Relaxed structures: P63/mmc Mg(10-11) on R-3m LaCuO2(01-12)

5 cells of Mg(10-11) on 4 of LaCuO2(01-12), with [4-51-3] along [4-1-3-1]; the film is strained by +2.6% and −2.4% in the plane and −0.1% along its normal. The learned potential PET-MAD placed the film on the substrate, for up to three pairs of terminations. DFT then relaxed up to 6 Å on each side of the interface, with the rest of the substrate held and the rest of the film rigid, and the same atoms of each slab alone.

The interface (Cu24La24Mg50O48), relaxed in r2SCAN+rVV10:
146
Lattice="7.6638 6.0539 0 -7.6638 6.0539 0 0 0 43.2" pbc="T T F"
O -3.828 4.649 7.436
O 0.004 4.649 7.436
O 3.836 4.649 7.436
O 0.004 10.703 7.436
La -5.744 5.849 7.92
La -1.912 5.849 7.92
La 1.919 5.849 7.92
La 5.751 5.849 7.92
Cu 0.007 2.964 8.011
Cu -3.825 9.018 8.011
Cu 0.006 9.018 8.011
Cu 3.838 9.018 8.011
O 0.005 1.242 8.515
O -3.827 7.296 8.515
O 0.005 7.296 8.515
O 3.837 7.296 8.515
O -5.743 5.857 10.27
O -1.911 5.857 10.27
O 1.921 5.857 10.27
O 5.753 5.856 10.27
La 0 1.182 10.914
Cu -1.912 4.185 10.939
Cu 1.92 4.185 10.939
La -3.831 7.236 10.914
La 0 7.236 10.914
La 3.832 7.236 10.914
Cu -1.912 10.239 10.939
Cu 1.92 10.239 10.939
O -1.915 2.508 11.584
O 1.917 2.508 11.584
O -1.915 8.562 11.584
O 1.917 8.562 11.584
O 0 1.064 13.348
O -3.832 7.118 13.348
O 0 7.118 13.348
O 3.832 7.118 13.348
La -1.916 2.416 14.005
La 1.916 2.416 14.005
Cu -3.832 5.443 14.005
Cu 0 5.443 14.005
Cu 3.832 5.443 14.005
La -1.916 8.47 14.005
La 1.916 8.47 14.005
Cu 0 11.497 14.005
O -3.832 3.768 14.663
O 0 3.768 14.663
O 3.832 3.768 14.663
O 0 9.822 14.663
O -1.916 2.276 16.437
O 1.916 2.276 16.437
O -1.916 8.33 16.437
O 1.916 8.33 16.437
La -3.832 3.629 17.094
La 0 3.629 17.094
La 3.832 3.628 17.094
Cu -5.748 6.656 17.094
Cu -1.916 6.656 17.094
Cu 1.916 6.655 17.094
Cu 5.748 6.655 17.094
La 0 9.682 17.094
O -5.748 4.981 17.752
O -1.916 4.981 17.752
O 1.916 4.981 17.752
O 5.748 4.981 17.752
O -3.832 3.487 19.524
O 0.011 3.466 19.528
O 3.832 3.476 19.515
O -0.011 9.52 19.528
Cu 0.001 1.788 20.133
Cu -3.832 7.846 20.093
Cu -0.001 7.842 20.133
Cu 3.832 7.85 20.068
La -5.761 4.797 20.221
La -1.903 4.797 20.221
La 1.924 4.794 20.201
La 5.74 4.794 20.201
O -3.832 6.183 20.733
O -0.031 0.142 20.824
O 0.031 6.196 20.824
O 3.832 6.202 20.75
O -5.77 4.942 22.603
O -1.893 4.942 22.603
O 1.932 4.868 22.619
O 5.733 4.868 22.619
La -3.832 6.226 23.104
La 3.832 6.475 23.12
La -0.07 0.133 23.205
La 0.07 6.187 23.205
Cu 2.113 3.345 23.614
Cu -2.112 9.399 23.614
O -1.867 1.532 23.826
O 1.867 7.586 23.827
Cu -2.535 3.644 24.012
Cu 2.536 9.698 24.012
O -5.442 7.706 24.393
O -2.22 7.706 24.393
Mg -3.831 8.138 25.654
Mg -2.111 1.796 25.795
Mg 2.112 7.85 25.795
Mg 1.012 1.922 25.997
Mg -1.011 7.976 25.997
Mg -3.831 4.418 26.195
Mg -0.777 4.58 26.296
Mg 2.299 4.75 26.303
Mg 5.366 4.75 26.303
Mg 0.778 10.634 26.296
Mg -5.318 6.443 28.245
Mg -2.345 6.443 28.245
Mg 0.714 6.549 28.237
Mg 6.951 6.549 28.237
Mg 3.832 6.611 28.204
Mg 3.833 3.211 28.546
Mg -2.298 3.251 28.651
Mg 0.79 3.285 28.68
Mg -0.788 9.339 28.68
Mg 2.3 9.305 28.651
Mg -3.832 5.118 30.65
Mg -0.767 5.118 30.65
Mg 2.299 5.118 30.65
Mg 5.364 5.118 30.65
Mg 0.766 11.172 30.65
Mg -0.764 1.887 31.03
Mg 2.301 1.887 31.03
Mg -2.297 7.941 31.03
Mg 0.769 7.941 31.03
Mg 3.834 7.941 31.03
Mg -2.297 3.754 33.06
Mg 0.768 3.754 33.06
Mg 3.834 3.754 33.06
Mg -0.765 9.808 33.06
Mg 2.301 9.808 33.06
Mg -6.889 6.585 33.452
Mg -3.824 6.585 33.452
Mg -0.758 6.585 33.452
Mg 2.307 6.585 33.452
Mg 5.373 6.585 33.452
Mg -0.761 2.399 35.515
Mg 2.305 2.399 35.515
Mg -2.293 8.453 35.515
Mg 0.772 8.453 35.515
Mg 3.838 8.453 35.515
Mg -5.352 5.189 35.832
Mg -2.286 5.189 35.832
Mg 0.779 5.189 35.832
Mg 3.845 5.189 35.832
Mg -0.753 11.243 35.832

The strained slab of P63/mmc Mg(10-11) alone (Mg50), relaxed in r2SCAN+rVV10:
50
Lattice="7.6638 6.0539 0 -7.6638 6.0539 0 0 0 23.04" pbc="T T F"
Mg -2.295 1.926 6.578
Mg 0.771 1.926 6.578
Mg -3.827 7.98 6.578
Mg -0.762 7.98 6.578
Mg 2.304 7.98 6.578
Mg -3.828 4.705 6.887
Mg -0.763 4.705 6.887
Mg 2.303 4.705 6.887
Mg 5.368 4.705 6.887
Mg 0.77 10.758 6.887
Mg -5.361 6.579 8.913
Mg -2.296 6.579 8.913
Mg 0.77 6.579 8.913
Mg 3.835 6.579 8.913
Mg 6.901 6.579 8.913
Mg -2.296 3.35 9.305
Mg 0.769 3.35 9.305
Mg 3.835 3.35 9.305
Mg -0.763 9.404 9.305
Mg 2.302 9.404 9.305
Mg -3.83 5.21 11.33
Mg -0.765 5.21 11.33
Mg 2.301 5.21 11.33
Mg 5.366 5.21 11.33
Mg 0.768 11.264 11.33
Mg -0.762 1.979 11.71
Mg 2.303 1.979 11.71
Mg -2.295 8.033 11.71
Mg 0.771 8.033 11.71
Mg 3.836 8.033 11.71
Mg -2.295 3.846 13.741
Mg 0.77 3.846 13.741
Mg 3.836 3.846 13.741
Mg -0.763 9.9 13.741
Mg 2.303 9.9 13.741
Mg 0.777 0.623 14.132
Mg -3.821 6.677 14.132
Mg -0.756 6.677 14.132
Mg 2.31 6.677 14.132
Mg 5.375 6.677 14.132
Mg -0.758 2.491 16.196
Mg 2.307 2.491 16.196
Mg -2.291 8.545 16.196
Mg 0.774 8.545 16.196
Mg 3.84 8.545 16.196
Mg -5.35 5.281 16.512
Mg -2.284 5.281 16.512
Mg 0.781 5.281 16.512
Mg 3.847 5.281 16.512
Mg -0.751 11.335 16.512
